Relaxed crystal structures

GeO2 (P3121), relaxed in r2SCANh:
{"group": "P3_121", "cell": {"a": 4.99, "c": 5.66}, "sites": [["Ge", "3a", 0.4516, 0, "1/3"], ["O", "6c", 0.0959, 0.6982, 0.4245]]}

Ge23O44(AsO4) (C2), relaxed in r2SCANh:
{"group": "C2", "cell": {"a": 17.216, "b": 10.002, "c": 11.409, "beta": 90.91}, "sites": [["Ge", "2a", 0, 0, 0], ["Ge", "2a", 0, 0.4974, 0], ["Ge", "2b", 0, 0.9993, 0.5], ["Ge", "4c", 0.1111, 0.157, 0.8307], ["Ge", "4c", 0.1117, 0.6571, 0.8343], ["Ge", "4c", 0.1134, 0.1567, 0.3323], ["Ge", "4c", 0.1171, 0.6528, 0.3228], ["Ge", "4c", 0.1344, 0.4095, 0.6653], ["Ge", "4c", 0.1371, 0.9059, 0.6671], ["Ge", "4c", 0.1382, 0.9074, 0.165], ["Ge", "4c", 0.14, 0.4048, 0.1645], ["Ge", "4c", 0.25, 0.2488, 0.5008], ["Ge", "4c", 0.2496, 0.744, 0.0022], ["As", "2b", 0, 0.5225, 0.5], ["O", "4c", 0.022, 0.0972, 0.878], ["O", "4c", 0.0227, 0.598, 0.881], ["O", "4c", 0.0242, 0.0966, 0.379], ["O", "4c", 0.0299, 0.5714, 0.3513], ["O", "4c", 0.0712, 0.4068, 0.5426], ["O", "4c", 0.0748, 0.8942, 0.5458], ["O", "4c", 0.0763, 0.3949, 0.0445], ["O", "4c", 0.0767, 0.8976, 0.0427], ["O", "4c", 0.0966, 0.3197, 0.7819], ["O", "4c", 0.0992, 0.8206, 0.7864], ["O", "4c", 0.1003, 0.8174, 0.2814], ["O", "4c", 0.1022, 0.3196, 0.2836], ["O", "4c", 0.1493, 0.0702, 0.7127], ["O", "4c", 0.1491, 0.5716, 0.7146], ["O", "4c", 0.1518, 0.0695, 0.2146], ["O", "4c", 0.1607, 0.5681, 0.2078], ["O", "4c", 0.1731, 0.1445, 0.9524], ["O", "4c", 0.1744, 0.1454, 0.4552], ["O", "4c", 0.1735, 0.6422, 0.9561], ["O", "4c", 0.1737, 0.648, 0.451], ["O", "4c", 0.2232, 0.3487, 0.6186], ["O", "4c", 0.2259, 0.8452, 0.6207], ["O", "4c", 0.2273, 0.8452, 0.1214], ["O", "4c", 0.2281, 0.3401, 0.1196]]}

Ge23O44(PO4) (C2), relaxed in r2SCANh:
{"group": "C2", "cell": {"a": 17.211, "b": 10.031, "c": 11.308, "beta": 90.12}, "sites": [["Ge", "2a", 0, 0, 0], ["Ge", "2a", 0, 0.4966, 0], ["Ge", "2b", 0, 0.0033, 0.5], ["Ge", "4c", 0.1093, 0.8397, 0.6696], ["Ge", "4c", 0.1106, 0.8365, 0.1693], ["Ge", "4c", 0.1124, 0.3323, 0.1638], ["Ge", "4c", 0.1166, 0.3369, 0.6632], ["Ge", "4c", 0.1341, 0.581, 0.3323], ["Ge", "4c", 0.1361, 0.0903, 0.8324], ["Ge", "4c", 0.1366, 0.5895, 0.8342], ["Ge", "4c", 0.1377, 0.086, 0.3327], ["Ge", "4c", 0.2461, 0.747, 0.5046], ["Ge", "4c", 0.2491, 0.7486, 0.0022], ["P", "2b", 0, 0.4898, 0.5], ["O", "4c", 0.0204, 0.903, 0.6226], ["O", "4c", 0.0218, 0.9007, 0.1226], ["O", "4c", 0.0228, 0.3978, 0.1226], ["O", "4c", 0.0274, 0.402, 0.6034], ["O", "4c", 0.0657, 0.5792, 0.4544], ["O", "4c", 0.0757, 0.1036, 0.9553], ["O", "4c", 0.0764, 0.599, 0.9575], ["O", "4c", 0.077, 0.1043, 0.4557], ["O", "4c", 0.0932, 0.6739, 0.2192], ["O", "4c", 0.0965, 0.6753, 0.7145], ["O", "4c", 0.0967, 0.1765, 0.7105], ["O", "4c", 0.0984, 0.1692, 0.2107], ["O", "4c", 0.1479, 0.4181, 0.2879], ["O", "4c", 0.1484, 0.4263, 0.7846], ["O", "4c", 0.1514, 0.9214, 0.2891], ["O", "4c", 0.1506, 0.9267, 0.7871], ["O", "4c", 0.169, 0.8481, 0.5452], ["O", "4c", 0.1715, 0.8474, 0.0466], ["O", "4c", 0.1749, 0.3508, 0.0438], ["O", "4c", 0.1791, 0.3506, 0.544], ["O", "4c", 0.2206, 0.6418, 0.3875], ["O", "4c", 0.2263, 0.1538, 0.8735], ["O", "4c", 0.2266, 0.6486, 0.8804], ["O", "4c", 0.2278, 0.1502, 0.374]]}

Ge23O44(CO4) (C2), relaxed in r2SCANh:
{"group": "C2", "cell": {"a": 16.967, "b": 9.986, "c": 11.212, "beta": 90.07}, "sites": [["Ge", "2a", 0, 0, 0], ["Ge", "2a", 0, 0.4934, 0], ["Ge", "2b", 0, 0.0066, 0.5], ["Ge", "4c", 0.1079, 0.3449, 0.6533], ["Ge", "4c", 0.1079, 0.8301, 0.1737], ["Ge", "4c", 0.1089, 0.8433, 0.6702], ["Ge", "4c", 0.1129, 0.3319, 0.1653], ["Ge", "4c", 0.1252, 0.574, 0.3444], ["Ge", "4c", 0.1338, 0.0989, 0.8274], ["Ge", "4c", 0.1368, 0.5886, 0.8334], ["Ge", "4c", 0.1395, 0.0845, 0.3318], ["Ge", "4c", 0.245, 0.7459, 0.5033], ["Ge", "4c", 0.2485, 0.7483, 0.0036], ["C", "2b", 0, 0.487, 0.5], ["O", "4c", 0.0172, 0.4074, 0.5994], ["O", "4c", 0.0187, 0.9064, 0.624], ["O", "4c", 0.0198, 0.9002, 0.1242], ["O", "4c", 0.0215, 0.3942, 0.1234], ["O", "4c", 0.0636, 0.5684, 0.4717], ["O", "4c", 0.0756, 0.1062, 0.9549], ["O", "4c", 0.0777, 0.596, 0.9599], ["O", "4c", 0.0789, 0.1058, 0.4563], ["O", "4c", 0.0871, 0.6703, 0.2275], ["O", "4c", 0.0909, 0.1834, 0.7072], ["O", "4c", 0.0952, 0.6811, 0.7188], ["O", "4c", 0.0998, 0.1667, 0.2086], ["O", "4c", 0.1459, 0.4281, 0.7771], ["O", "4c", 0.1485, 0.4172, 0.2891], ["O", "4c", 0.1511, 0.9345, 0.7851], ["O", "4c", 0.1521, 0.9189, 0.2896], ["O", "4c", 0.1672, 0.8409, 0.047], ["O", "4c", 0.1688, 0.8512, 0.5448], ["O", "4c", 0.176, 0.3529, 0.0442], ["O", "4c", 0.1778, 0.348, 0.541], ["O", "4c", 0.215, 0.6405, 0.3892], ["O", "4c", 0.2254, 0.1609, 0.8684], ["O", "4c", 0.2282, 0.6446, 0.8821], ["O", "4c", 0.2305, 0.149, 0.3727]]}

Ge23SiO48 (C2), relaxed in r2SCANh:
{"group": "C2", "cell": {"a": 17.265, "b": 9.988, "c": 11.293, "beta": 90.06}, "sites": [["Ge", "2a", 0, 0, 0], ["Ge", "2a", 0, 0.4978, 0], ["Ge", "2b", 0, 0.0015, 0.5], ["Ge", "4c", 0.1112, 0.8387, 0.6679], ["Ge", "4c", 0.1121, 0.8368, 0.1681], ["Ge", "4c", 0.113, 0.3361, 0.1658], ["Ge", "4c", 0.1133, 0.3391, 0.6635], ["Ge", "4c", 0.134, 0.5846, 0.3351], ["Ge", "4c", 0.1364, 0.09, 0.8321], ["Ge", "4c", 0.1368, 0.588, 0.8336], ["Ge", "4c", 0.1376, 0.0874, 0.3333], ["Ge", "4c", 0.2478, 0.748, 0.501], ["Ge", "4c", 0.2496, 0.7488, 0.0009], ["Si", "2b", 0, 0.4956, 0.5], ["O", "4c", 0.0225, 0.902, 0.622], ["O", "4c", 0.0237, 0.3986, 0.1217], ["O", "4c", 0.0236, 0.9006, 0.1215], ["O", "4c", 0.0267, 0.4029, 0.6108], ["O", "4c", 0.0699, 0.5898, 0.4535], ["O", "4c", 0.0752, 0.103, 0.9541], ["O", "4c", 0.0762, 0.1029, 0.4551], ["O", "4c", 0.0758, 0.6, 0.9558], ["O", "4c", 0.0971, 0.6733, 0.2149], ["O", "4c", 0.0981, 0.6747, 0.7137], ["O", "4c", 0.0986, 0.1755, 0.7106], ["O", "4c", 0.0997, 0.1718, 0.2113], ["O", "4c", 0.1493, 0.4243, 0.7862], ["O", "4c", 0.1499, 0.4219, 0.2873], ["O", "4c", 0.1499, 0.9253, 0.7877], ["O", "4c", 0.1507, 0.9228, 0.2887], ["O", "4c", 0.1719, 0.8499, 0.5454], ["O", "4c", 0.1735, 0.8497, 0.0464], ["O", "4c", 0.1747, 0.351, 0.0447], ["O", "4c", 0.1777, 0.3513, 0.5458], ["O", "4c", 0.2227, 0.6464, 0.382], ["O", "4c", 0.2258, 0.1511, 0.877], ["O", "4c", 0.2259, 0.6493, 0.8795], ["O", "4c", 0.2268, 0.1501, 0.3773]]}

MnGe23O48 (C2), relaxed in r2SCANh:
{"group": "C2", "cell": {"a": 17.323, "b": 9.978, "c": 11.329, "beta": 90.6}, "sites": [["Mn", "2a", 0, 0, 0], ["Ge", "2a", 0, 0.4897, 0], ["Ge", "2b", 0, 0.4887, 0.5], ["Ge", "2b", 0, 0.9902, 0.5], ["Ge", "4c", 0.1104, 0.83, 0.1641], ["Ge", "4c", 0.1141, 0.3269, 0.6655], ["Ge", "4c", 0.1143, 0.8263, 0.6642], ["Ge", "4c", 0.1152, 0.3279, 0.1643], ["Ge", "4c", 0.1354, 0.5795, 0.3312], ["Ge", "4c", 0.1363, 0.5768, 0.8328], ["Ge", "4c", 0.1366, 0.0779, 0.3327], ["Ge", "4c", 0.1435, 0.0751, 0.8281], ["Ge", "4c", 0.2475, 0.7391, 0.0012], ["Ge", "4c", 0.2498, 0.7384, 0.4984], ["O", "4c", 0.0209, 0.8969, 0.1215], ["O", "4c", 0.0251, 0.3885, 0.6203], ["O", "4c", 0.0255, 0.891, 0.6208], ["O", "4c", 0.0259, 0.3886, 0.119], ["O", "4c", 0.0745, 0.0925, 0.452], ["O", "4c", 0.0747, 0.5907, 0.4525], ["O", "4c", 0.0745, 0.5917, 0.9524], ["O", "4c", 0.0822, 0.0844, 0.948], ["O", "4c", 0.0961, 0.666, 0.2111], ["O", "4c", 0.0996, 0.6626, 0.7107], ["O", "4c", 0.1008, 0.1641, 0.2102], ["O", "4c", 0.1033, 0.1611, 0.7084], ["O", "4c", 0.1494, 0.9139, 0.2859], ["O", "4c", 0.1502, 0.4123, 0.7883], ["O", "4c", 0.151, 0.4157, 0.2855], ["O", "4c", 0.157, 0.9111, 0.7822], ["O", "4c", 0.1716, 0.8415, 0.0436], ["O", "4c", 0.1734, 0.8388, 0.5416], ["O", "4c", 0.1765, 0.3401, 0.0437], ["O", "4c", 0.1756, 0.3426, 0.5457], ["O", "4c", 0.2253, 0.1394, 0.3804], ["O", "4c", 0.225, 0.6385, 0.8801], ["O", "4c", 0.2248, 0.6399, 0.3772], ["O", "4c", 0.2314, 0.141, 0.8752]]}

Ge23RuO48 (C2), relaxed in r2SCANh:
{"group": "C2", "cell": {"a": 17.322, "b": 9.964, "c": 11.368, "beta": 90.29}, "sites": [["Ge", "2a", 0, 0, 0], ["Ge", "2a", 0, 0.4958, 0], ["Ge", "2b", 0, 0.0015, 0.5], ["Ge", "4c", 0.1119, 0.656, 0.8307], ["Ge", "4c", 0.1144, 0.1575, 0.8354], ["Ge", "4c", 0.1137, 0.1613, 0.3337], ["Ge", "4c", 0.1158, 0.6633, 0.3265], ["Ge", "4c", 0.1358, 0.4041, 0.666], ["Ge", "4c", 0.1362, 0.9082, 0.6668], ["Ge", "4c", 0.138, 0.4092, 0.1664], ["Ge", "4c", 0.1387, 0.9146, 0.1635], ["Ge", "4c", 0.2489, 0.7468, 0.5], ["Ge", "4c", 0.2491, 0.7468, 0.998], ["Ru", "2b", 0, 0.5118, 0.5], ["O", "4c", 0.0238, 0.5955, 0.8798], ["O", "4c", 0.0241, 0.6027, 0.3639], ["O", "4c", 0.0253, 0.098, 0.3785], ["O", "4c", 0.0248, 0.0986, 0.8796], ["O", "4c", 0.0689, 0.3773, 0.5527], ["O", "4c", 0.0744, 0.8968, 0.546], ["O", "4c", 0.0751, 0.3932, 0.0472], ["O", "4c", 0.0756, 0.8978, 0.0449], ["O", "4c", 0.0986, 0.8213, 0.7864], ["O", "4c", 0.102, 0.3272, 0.29], ["O", "4c", 0.1034, 0.829, 0.2854], ["O", "4c", 0.1037, 0.3232, 0.7927], ["O", "4c", 0.1472, 0.5711, 0.708], ["O", "4c", 0.1503, 0.0722, 0.7135], ["O", "4c", 0.1505, 0.079, 0.2103], ["O", "4c", 0.1532, 0.5753, 0.2077], ["O", "4c", 0.1729, 0.6456, 0.4523], ["O", "4c", 0.1744, 0.6436, 0.9507], ["O", "4c", 0.1765, 0.1433, 0.453], ["O", "4c", 0.1766, 0.142, 0.9555], ["O", "4c", 0.2246, 0.8459, 0.6203], ["O", "4c", 0.2256, 0.3455, 0.6202], ["O", "4c", 0.2265, 0.3463, 0.122], ["O", "4c", 0.2262, 0.8488, 0.1174]]}

SnGe23O48 (C2), relaxed in r2SCANh:
{"group": "C2", "cell": {"a": 17.424, "b": 9.96, "c": 11.364, "beta": 90.1}, "sites": [["Sn", "2a", 0, 0, 0], ["Ge", "2a", 0, 0.4873, 0], ["Ge", "2b", 0, 0.4905, 0.5], ["Ge", "2b", 0, 0.9954, 0.5], ["Ge", "4c", 0.1125, 0.8268, 0.1728], ["Ge", "4c", 0.1132, 0.8339, 0.6681], ["Ge", "4c", 0.1153, 0.3331, 0.6629], ["Ge", "4c", 0.1167, 0.3285, 0.1641], ["Ge", "4c", 0.1358, 0.5811, 0.8334], ["Ge", "4c", 0.1372, 0.0797, 0.3326], ["Ge", "4c", 0.1381, 0.5757, 0.336], ["Ge", "4c", 0.1429, 0.0875, 0.8288], ["Ge", "4c", 0.246, 0.7444, 0.002], ["Ge", "4c", 0.2494, 0.7424, 0.502], ["O", "4c", 0.0231, 0.8877, 0.1342], ["O", "4c", 0.0258, 0.3913, 0.6198], ["O", "4c", 0.0257, 0.8955, 0.6193], ["O", "4c", 0.0278, 0.3877, 0.1184], ["O", "4c", 0.0734, 0.5914, 0.9523], ["O", "4c", 0.0739, 0.0979, 0.4501], ["O", "4c", 0.0754, 0.5913, 0.4545], ["O", "4c", 0.0827, 0.1135, 0.948], ["O", "4c", 0.0995, 0.6691, 0.7133], ["O", "4c", 0.1015, 0.6607, 0.2146], ["O", "4c", 0.1029, 0.1624, 0.2074], ["O", "4c", 0.106, 0.1663, 0.7042], ["O", "4c", 0.1501, 0.4172, 0.7863], ["O", "4c", 0.151, 0.4113, 0.2889], ["O", "4c", 0.1511, 0.9194, 0.789], ["O", "4c", 0.1517, 0.9134, 0.292], ["O", "4c", 0.1699, 0.8449, 0.0475], ["O", "4c", 0.1747, 0.8449, 0.5479], ["O", "4c", 0.1775, 0.3488, 0.544], ["O", "4c", 0.18, 0.3473, 0.0465], ["O", "4c", 0.2234, 0.6426, 0.8823], ["O", "4c", 0.2251, 0.1433, 0.378], ["O", "4c", 0.2255, 0.6399, 0.3831], ["O", "4c", 0.2316, 0.1481, 0.8741]]}

Ge23SbO48 (C2), relaxed in r2SCANh:
{"group": "C2", "cell": {"a": 17.44, "b": 9.951, "c": 11.384, "beta": 90.04}, "sites": [["Ge", "2a", 0, 0, 0], ["Ge", "2a", 0, 0.4942, 0], ["Ge", "2b", 0, 0.4899, 0.5], ["Ge", "4c", 0.1129, 0.8296, 0.6745], ["Ge", "4c", 0.1132, 0.8384, 0.1681], ["Ge", "4c", 0.1157, 0.3378, 0.1619], ["Ge", "4c", 0.1174, 0.332, 0.6637], ["Ge", "4c", 0.1355, 0.5852, 0.3333], ["Ge", "4c", 0.1376, 0.0836, 0.8329], ["Ge", "4c", 0.1384, 0.5783, 0.8366], ["Ge", "4c", 0.1442, 0.0928, 0.3271], ["Ge", "4c", 0.2452, 0.7485, 0.5022], ["Ge", "4c", 0.2491, 0.7465, 0.0021], ["Sb", "2b", 0, 0.0041, 0.5], ["O", "4c", 0.0226, 0.8904, 0.6369], ["O", "4c", 0.026, 0.3951, 0.1196], ["O", "4c", 0.0258, 0.9001, 0.1191], ["O", "4c", 0.0285, 0.3906, 0.6181], ["O", "4c", 0.073, 0.5946, 0.4519], ["O", "4c", 0.0737, 0.1026, 0.9494], ["O", "4c", 0.0756, 0.5947, 0.9546], ["O", "4c", 0.083, 0.1211, 0.446], ["O", "4c", 0.0993, 0.6736, 0.2135], ["O", "4c", 0.1021, 0.6629, 0.715], ["O", "4c", 0.104, 0.1655, 0.707], ["O", "4c", 0.1073, 0.1704, 0.2022], ["O", "4c", 0.15, 0.4214, 0.2857], ["O", "4c", 0.1513, 0.4139, 0.7892], ["O", "4c", 0.1514, 0.9241, 0.2886], ["O", "4c", 0.1523, 0.9169, 0.7929], ["O", "4c", 0.1691, 0.8489, 0.5482], ["O", "4c", 0.1745, 0.8489, 0.0479], ["O", "4c", 0.178, 0.3538, 0.0434], ["O", "4c", 0.1808, 0.3515, 0.5465], ["O", "4c", 0.2228, 0.6468, 0.3825], ["O", "4c", 0.2254, 0.147, 0.8783], ["O", "4c", 0.2256, 0.6435, 0.8834], ["O", "4c", 0.2329, 0.152, 0.3739]]}
